Relaxed surfaces of TiHfAs (I4/mmm)

Miller indices refer to the conventional cell with roughly a = 3.8 Å, c = 14.6 Å. A slab's termination, or an adsorbate's site, needn't be the most stable one. Unless it was free, the lattice is the bulk crystal's, which may come from another functional.

A (001) slab with F added as an adsorbate (16 As, 1 F, 16 Hf and 16 Ti atoms), relaxed in r2SCAN with the first 24 atoms held:
49
Lattice="7.4922 0 0 0 7.4922 0 0 0 27.6746" pbc="T T F"
Hf 0 0 6.586
Hf 3.746 0 6.586
Hf 0 3.746 6.586
Hf 3.746 3.746 6.586
As 1.873 1.873 6.93
As 5.619 1.873 6.93
As 1.873 5.619 6.93
As 5.619 5.619 6.93
Ti 1.873 0 8.904
Ti 5.619 0 8.904
Ti 0 1.873 8.904
Ti 3.746 1.873 8.904
Ti 1.873 3.746 8.904
Ti 5.619 3.746 8.904
Ti 0 5.619 8.904
Ti 3.746 5.619 8.904
As 1.873 1.873 10.834
As 5.619 1.873 10.834
As 1.873 5.619 10.834
As 5.619 5.619 10.834
Hf 0 0 11.543
Hf 3.746 0 11.543
Hf 0 3.746 11.543
Hf 3.746 3.746 11.543
Hf 1.873 1.873 13.637
Hf 5.619 1.873 13.623
Hf 1.873 5.619 13.623
Hf 5.619 5.619 13.636
As 3.747 3.747 14.341
As 7.491 3.747 14.341
As 3.747 7.491 14.341
As 7.491 7.491 14.341
Ti 1.873 0.009 16.26
Ti 5.619 0.016 16.272
Ti 0.009 1.873 16.26
Ti 3.737 1.873 16.26
Ti 1.873 3.737 16.26
Ti 5.619 3.73 16.272
Ti 0.016 5.619 16.272
Ti 3.73 5.619 16.272
As 0.019 0.019 18.241
As 3.727 0.019 18.241
As 0.019 3.727 18.241
As 3.727 3.727 18.241
Hf 5.619 1.873 18.62
Hf 1.873 5.619 18.62
Hf 5.619 5.619 18.598
Hf 1.873 1.873 19.002
F 1.873 1.873 20.92

A (001) slab with F added as an adsorbate (16 As, 1 F, 16 Hf and 16 Ti atoms), relaxed in r2SCAN with the first 24 atoms held:
49
Lattice="7.4922 0 0 0 7.4922 0 0 0 27.6746" pbc="T T F"
Hf 0 0 6.586
Hf 3.746 0 6.586
Hf 0 3.746 6.586
Hf 3.746 3.746 6.586
As 1.873 1.873 6.93
As 5.619 1.873 6.93
As 1.873 5.619 6.93
As 5.619 5.619 6.93
Ti 1.873 0 8.904
Ti 5.619 0 8.904
Ti 0 1.873 8.904
Ti 3.746 1.873 8.904
Ti 1.873 3.746 8.904
Ti 5.619 3.746 8.904
Ti 0 5.619 8.904
Ti 3.746 5.619 8.904
As 1.873 1.873 10.834
As 5.619 1.873 10.834
As 1.873 5.619 10.834
As 5.619 5.619 10.834
Hf 0 0 11.543
Hf 3.746 0 11.543
Hf 0 3.746 11.543
Hf 3.746 3.746 11.543
Hf 1.867 1.873 13.628
Hf 5.625 1.873 13.628
Hf 1.886 5.619 13.632
Hf 5.607 5.619 13.632
As 3.746 0.007 14.345
As 3.746 3.739 14.345
As 0 3.764 14.336
As 0 7.475 14.336
Ti 0 1.873 16.183
Ti 3.746 1.873 16.321
Ti 1.898 3.759 16.255
Ti 5.594 3.759 16.255
Ti 0 5.619 16.314
Ti 3.746 5.619 16.292
Ti 1.898 7.479 16.255
Ti 5.594 7.479 16.255
As 0 0.102 18.101
As 0 3.644 18.101
As 3.746 3.846 18.327
As 3.746 7.392 18.327
Hf 1.94 1.873 18.608
Hf 5.552 1.873 18.608
Hf 1.698 5.619 18.869
Hf 5.794 5.619 18.869
F 0 5.619 20.266

A (001) slab (16 As, 16 Hf and 16 Ti atoms), relaxed in r2SCAN with the first 24 atoms held:
48
Lattice="7.4922 0 0 0 7.4922 0 0 0 27.6746" pbc="T T F"
Hf 0 0 6.586
Hf 3.746 0 6.586
Hf 0 3.746 6.586
Hf 3.746 3.746 6.586
As 1.873 1.873 6.93
As 5.619 1.873 6.93
As 1.873 5.619 6.93
As 5.619 5.619 6.93
Ti 1.873 0 8.904
Ti 5.619 0 8.904
Ti 0 1.873 8.904
Ti 3.746 1.873 8.904
Ti 1.873 3.746 8.904
Ti 5.619 3.746 8.904
Ti 0 5.619 8.904
Ti 3.746 5.619 8.904
As 1.873 1.873 10.834
As 5.619 1.873 10.834
As 1.873 5.619 10.834
As 5.619 5.619 10.834
Hf 0 0 11.543
Hf 3.746 0 11.543
Hf 0 3.746 11.543
Hf 3.746 3.746 11.543
Hf 1.873 1.873 13.63
Hf 5.619 1.873 13.63
Hf 1.873 5.619 13.63
Hf 5.619 5.619 13.63
As 0 0 14.339
As 3.746 0 14.339
As 0 3.746 14.339
As 3.746 3.746 14.339
Ti 1.873 0 16.268
Ti 5.619 0 16.27
Ti 0 1.873 16.268
Ti 3.746 1.873 16.268
Ti 1.873 3.746 16.268
Ti 5.619 3.746 16.27
Ti 0 5.619 16.27
Ti 3.746 5.619 16.27
As 0 0 18.242
As 3.746 0 18.242
As 0 3.746 18.242
As 3.746 3.746 18.242
Hf 1.873 1.873 18.591
Hf 5.619 1.873 18.589
Hf 1.873 5.619 18.589
Hf 5.619 5.619 18.588
